Relaxed structures: P42/mnm MgF2(100) on Cmce LaOS(201)

4 cells of MgF2(100) on 1 of LaOS(201), with [001] along [010]; the film is strained by −2.1% and −3.4% in the plane and +3.2% along its normal. The learned potential PET-MAD placed the film on the substrate, for up to three pairs of terminations. DFT then relaxed up to 6 Å on each side of the interface, with the rest of the substrate held and the rest of the film rigid, and the same atoms of each slab alone.

The interface (64 F, 18 La, 32 Mg, 18 O and 18 S atoms), relaxed in r2SCAN+rVV10:
150
Lattice="5.9275 0 0 -2.9637 8.8638 0 0 0 53.76" pbc="T T F"
S 4.667 0.843 7.137
O 1.775 4.88 7.234
La 0.291 3.347 7.634
S 0.141 0.544 8.662
La 2.875 5.381 9.019
O 4.566 3.624 9.257
O 1.632 3.463 9.522
La 3.195 1.593 9.687
S 0.786 7.49 9.899
S -0.757 6.521 10.972
La 0.094 3.405 11.298
O 1.579 1.47 11.529
O 4.525 1.611 11.617
La 2.972 8.54 11.885
S 2.227 5.52 12.101
S 3.703 4.492 13.211
La 2.964 1.43 13.445
O -1.514 8.43 13.761
O 1.45 8.43 13.761
La 0 6.566 14.077
S 0.739 3.503 14.312
S -0.739 2.513 15.414
La 2.964 8.315 15.648
O -1.45 6.451 15.964
O 1.514 6.451 15.964
La 2.964 4.587 16.28
S 2.224 1.524 16.515
S 3.703 0.535 17.617
La 0 6.336 17.851
O 1.45 4.472 18.168
O 4.413 4.472 18.168
La 0 2.608 18.484
S -2.224 8.409 18.718
S 2.224 7.42 19.82
La 2.964 4.357 20.055
O 1.514 2.494 20.371
O 4.478 2.494 20.371
La 2.964 0.629 20.687
S -0.739 6.431 20.921
S 0.71 5.421 22.066
La 0.012 2.396 22.281
O 1.441 0.512 22.548
O 4.42 0.511 22.562
La 2.931 7.469 22.819
S 3.716 4.434 23.167
S 2.227 3.474 24.306
La 2.951 0.419 24.394
O -1.453 7.391 24.655
O 1.423 7.349 24.775
La -0.146 5.49 25.304
S 5.205 2.139 25.735
La 3.003 7.559 26.45
S 1.121 1.52 26.555
O -1.601 5.856 27.042
F 1.393 5.927 27.289
F -0.104 8.833 28.175
F -0.044 4.055 28.416
F 2.7 8.583 28.579
Mg -1.48 5.23 28.863
Mg 1.302 0.842 29.003
Mg 1.265 5.244 29.06
Mg 4.23 0.812 29.185
F 2.862 6.13 29.721
F 2.764 1.922 29.817
F -0.183 1.82 29.892
F -0.149 6.291 29.856
F 4.247 4.038 30.506
F 1.37 4.072 30.612
F -1.608 8.476 30.589
F 1.28 8.475 30.688
Mg 2.815 7.457 31.349
Mg -0.162 3.087 31.374
Mg 2.81 3.067 31.438
Mg -0.175 7.455 31.45
F 1.343 6.478 32.244
F 1.315 2.092 32.268
F 4.291 2.09 32.26
F -1.665 6.487 32.254
F -0.168 4.31 32.909
F 2.806 8.714 32.915
F 2.809 4.287 32.952
F -0.167 8.709 32.956
Mg 1.32 0.824 33.79
Mg 4.283 0.824 33.79
Mg -1.644 5.256 33.79
Mg 1.32 5.256 33.79
F -0.163 1.76 34.674
F 2.801 1.76 34.674
F -0.163 6.192 34.674
F 2.801 6.192 34.674
F 1.319 3.976 35.272
F 4.283 3.976 35.272
F -1.645 8.408 35.272
F 1.319 8.408 35.272
Mg -0.163 3.04 36.156
Mg 2.801 3.04 36.156
Mg -0.163 7.472 36.156
Mg 2.801 7.472 36.156
F 1.319 2.105 37.042
F 4.283 2.105 37.042
F -1.645 6.537 37.042
F 1.319 6.537 37.042
F -0.162 4.321 37.637
F 2.801 4.321 37.637
F -0.162 8.753 37.637
F 2.801 8.753 37.637
Mg 1.32 0.824 38.524
Mg 4.283 0.824 38.524
Mg -1.644 5.256 38.524
Mg 1.32 5.256 38.524
F -0.163 1.76 39.408
F 2.801 1.76 39.408
F -0.163 6.192 39.408
F 2.801 6.192 39.408
F 1.319 3.976 40.006
F 4.283 3.976 40.006
F -1.645 8.408 40.006
F 1.319 8.408 40.006
Mg -0.163 3.04 40.889
Mg 2.801 3.04 40.889
Mg -0.163 7.472 40.889
Mg 2.801 7.472 40.889
F 1.319 2.084 41.761
F 4.283 2.084 41.761
F -1.645 6.516 41.761
F 1.319 6.516 41.761
F -0.163 4.293 42.411
F 2.801 4.293 42.411
F -0.163 8.725 42.411
F 2.801 8.725 42.411
Mg 1.319 0.828 43.27
Mg 4.283 0.828 43.27
Mg -1.644 5.26 43.27
Mg 1.319 5.26 43.27
F -0.163 1.815 44.117
F 2.801 1.815 44.117
F -0.163 6.247 44.117
F 2.801 6.247 44.117
F 1.32 4.089 44.854
F 4.283 4.089 44.854
F -1.644 8.521 44.854
F 1.32 8.521 44.854
Mg -0.163 2.994 45.665
Mg 2.8 2.994 45.665
Mg -0.163 7.426 45.665
Mg 2.801 7.426 45.665
F 1.319 2.329 46.631
F 4.283 2.329 46.631
F -1.645 6.761 46.631
F 1.319 6.761 46.631

The strained slab of P42/mnm MgF2(100) alone (64 F and 32 Mg atoms), relaxed in r2SCAN+rVV10:
96
Lattice="5.9275 0 0 -2.9637 8.8638 0 0 0 32" pbc="T T F"
F 2.789 0.107 6.726
F 5.753 0.107 6.726
F -0.175 4.538 6.726
F 2.789 4.538 6.727
Mg 1.307 0.782 7.676
Mg 4.271 0.782 7.676
Mg -1.657 5.213 7.677
Mg 1.307 5.213 7.677
F -0.175 1.875 8.489
F 2.789 1.875 8.489
F -0.175 6.307 8.489
F 2.789 6.306 8.489
F 1.307 4.042 9.231
F 4.271 4.042 9.23
F -1.657 8.474 9.23
F 1.307 8.474 9.23
Mg -0.175 3.051 10.065
Mg 2.789 3.051 10.065
Mg -0.175 7.483 10.064
Mg 2.789 7.483 10.064
F 1.307 2.086 10.931
F 4.271 2.086 10.931
F -1.656 6.518 10.93
F 1.307 6.518 10.93
F -0.174 4.303 11.583
F 2.789 4.303 11.583
F -0.174 8.735 11.583
F 2.789 8.735 11.583
Mg 1.308 0.829 12.452
Mg 4.271 0.829 12.452
Mg -1.656 5.261 12.452
Mg 1.308 5.261 12.452
F -0.175 1.765 13.336
F 2.789 1.765 13.336
F -0.175 6.197 13.336
F 2.789 6.197 13.336
F 1.307 3.981 13.934
F 4.271 3.981 13.934
F -1.657 8.413 13.934
F 1.307 8.413 13.934
Mg -0.175 3.045 14.818
Mg 2.789 3.045 14.818
Mg -0.175 7.477 14.818
Mg 2.789 7.477 14.818
F 1.307 2.11 15.704
F 4.271 2.11 15.704
F -1.657 6.542 15.704
F 1.307 6.542 15.704
F -0.175 4.326 16.299
F 2.789 4.326 16.299
F -0.174 8.758 16.299
F 2.789 8.758 16.299
Mg 1.308 0.829 17.186
Mg 4.271 0.829 17.186
Mg -1.656 5.261 17.186
Mg 1.308 5.261 17.186
F -0.175 1.765 18.07
F 2.789 1.765 18.07
F -0.175 6.197 18.07
F 2.789 6.197 18.07
F 1.307 3.981 18.668
F 4.271 3.981 18.668
F -1.657 8.413 18.668
F 1.307 8.413 18.668
Mg -0.175 3.045 19.551
Mg 2.789 3.045 19.551
Mg -0.175 7.477 19.551
Mg 2.789 7.477 19.551
F 1.307 2.089 20.422
F 4.271 2.089 20.422
F -1.657 6.521 20.422
F 1.307 6.521 20.422
F -0.175 4.298 21.073
F 2.789 4.298 21.073
F -0.175 8.73 21.073
F 2.789 8.73 21.073
Mg 1.307 0.833 21.932
Mg 4.271 0.833 21.932
Mg -1.657 5.265 21.932
Mg 1.307 5.265 21.932
F -0.175 1.82 22.779
F 2.789 1.82 22.779
F -0.175 6.252 22.779
F 2.789 6.252 22.779
F 1.308 4.094 23.516
F 4.271 4.094 23.516
F -1.656 8.526 23.516
F 1.308 8.526 23.516
Mg -0.175 2.999 24.327
Mg 2.788 2.999 24.327
Mg -0.175 7.431 24.327
Mg 2.788 7.431 24.327
F 1.307 2.334 25.293
F 4.271 2.334 25.293
F -1.657 6.766 25.293
F 1.307 6.766 25.293
